Relaxed structures: ZnS/Zn0.4375Mg0.5625S on ZnS(001)

Each layer is strained to the substrate's lattice, and an alloy is one quasirandom cell.

Bulk Zn0.4375Mg0.5625S, strained in its (001) plane (9 Mg, 16 S and 7 Zn atoms), relaxed in r2SCAN+rVV10:
32
Lattice="7.5957 0 0 0 7.5957 0 0 0 11.4571" pbc="T T T"
Zn 0.026 0.026 0.676
Mg 3.771 0.02 0.678
Zn 0.026 3.771 0.683
Mg 3.771 3.773 0.676
S 5.749 0.008 2.053
S 1.845 0.051 2.132
S 1.841 3.732 2.148
S 5.751 3.805 2.069
Mg 5.746 1.896 3.549
Zn 1.873 1.879 3.569
Mg 1.85 5.7 3.571
Mg 5.722 5.716 3.552
S 3.756 1.896 4.942
S 0.063 1.853 5.038
S 3.791 5.689 5.006
S 7.581 5.757 5.1
Zn 0.024 0.028 6.496
Mg 3.777 0.014 6.469
Mg 0.005 3.788 6.489
Mg 3.766 3.773 6.475
S 5.752 0.048 7.883
S 5.689 3.74 7.935
S 1.846 0.002 7.951
S 1.882 3.807 7.999
Zn 1.87 1.894 9.322
Zn 5.726 1.88 9.318
Zn 1.876 5.713 9.339
Mg 5.746 5.7 9.336
S 3.798 1.889 10.621
S 0.002 1.898 10.733
S 3.753 5.702 10.69
S 0.071 5.697 10.815

A superlattice of the two layers (14 Mg, 48 S and 34 Zn atoms), relaxed in r2SCAN:
96
Lattice="7.5957 0 0 0 7.5957 0 0 0 33.2987" pbc="T T T"
Zn 0.007 0.012 0.648
Zn 3.783 0.014 0.621
Zn 3.782 3.787 0.62
Zn 0.005 3.788 0.656
S 1.903 0.005 1.99
S 5.684 0.012 1.971
S 1.904 3.796 1.991
S 5.682 3.789 1.972
Zn 1.9 1.9 3.333
Zn 5.69 1.9 3.327
Zn 1.9 5.7 3.326
Zn 5.69 5.699 3.312
S 3.797 1.901 4.678
S 7.591 1.901 4.672
S 3.799 5.699 4.67
S 7.59 5.699 4.665
Zn 3.798 0 6.018
Zn 7.593 0 6.017
Zn 3.798 3.802 6.019
Zn 7.593 3.802 6.018
S 1.899 0.001 7.359
S 5.694 0.002 7.361
S 1.899 3.801 7.36
S 5.694 3.8 7.362
Zn 1.905 1.9 8.703
Zn 5.691 1.9 8.703
Zn 1.905 5.699 8.703
Zn 5.691 5.699 8.703
S 0 1.9 10.036
S 0 5.701 10.034
S 3.799 1.9 10.062
S 3.799 5.699 10.06
Zn 3.801 0 11.413
Zn 7.595 0.001 11.377
Zn 3.801 3.801 11.411
Zn 7.595 3.801 11.371
S 1.883 0 12.735
S 1.882 3.801 12.729
S 5.717 3.804 12.738
S 5.716 7.592 12.744
Zn 1.876 1.903 14.072
Zn 5.725 1.903 14.077
Zn 1.875 5.696 14.078
Zn 5.728 5.695 14.098
S 3.798 1.906 15.364
S 3.792 5.689 15.383
S 0.006 1.902 15.471
S 0.016 5.694 15.492
Zn 0.016 0.013 16.845
Mg 3.789 0.009 16.828
Zn 0.015 3.785 16.856
Mg 3.788 3.788 16.854
S 5.746 7.591 18.227
S 1.855 0.036 18.276
S 1.845 3.751 18.302
S 5.753 3.805 18.252
Zn 1.872 1.879 19.701
Mg 5.736 1.887 19.707
Mg 1.865 5.704 19.736
Mg 5.729 5.711 19.727
S 3.747 1.898 21.09
S 0.063 1.849 21.175
S 3.798 5.689 21.169
S 7.594 5.743 21.255
Zn 0.025 0.024 22.632
Mg 3.776 0.02 22.611
Mg 0.017 3.772 22.637
Mg 3.772 3.77 22.625
S 5.751 0.052 24.015
S 1.846 0.001 24.085
S 5.697 3.741 24.073
S 1.889 3.799 24.141
Zn 1.869 1.886 25.463
Zn 5.729 1.88 25.454
Zn 1.871 5.712 25.471
Mg 5.74 5.707 25.462
S 3.8 1.881 26.75
S 3.753 5.708 26.814
S 0.002 1.893 26.871
S 0.063 5.7 26.942
Mg 3.771 3.773 28.233
Zn 0.024 0.023 28.277
Mg 3.771 0.018 28.261
Zn 0.025 3.773 28.267
S 5.741 0.003 29.647
S 5.735 3.799 29.633
S 1.851 0.052 29.726
S 1.856 3.735 29.713
Mg 5.717 1.905 31.119
Mg 1.871 5.687 31.143
Mg 5.714 5.695 31.122
Zn 1.873 1.895 31.151
S 3.751 1.9 32.54
S 0.039 1.904 32.586
S 3.798 5.698 32.588
S 7.585 5.694 32.633
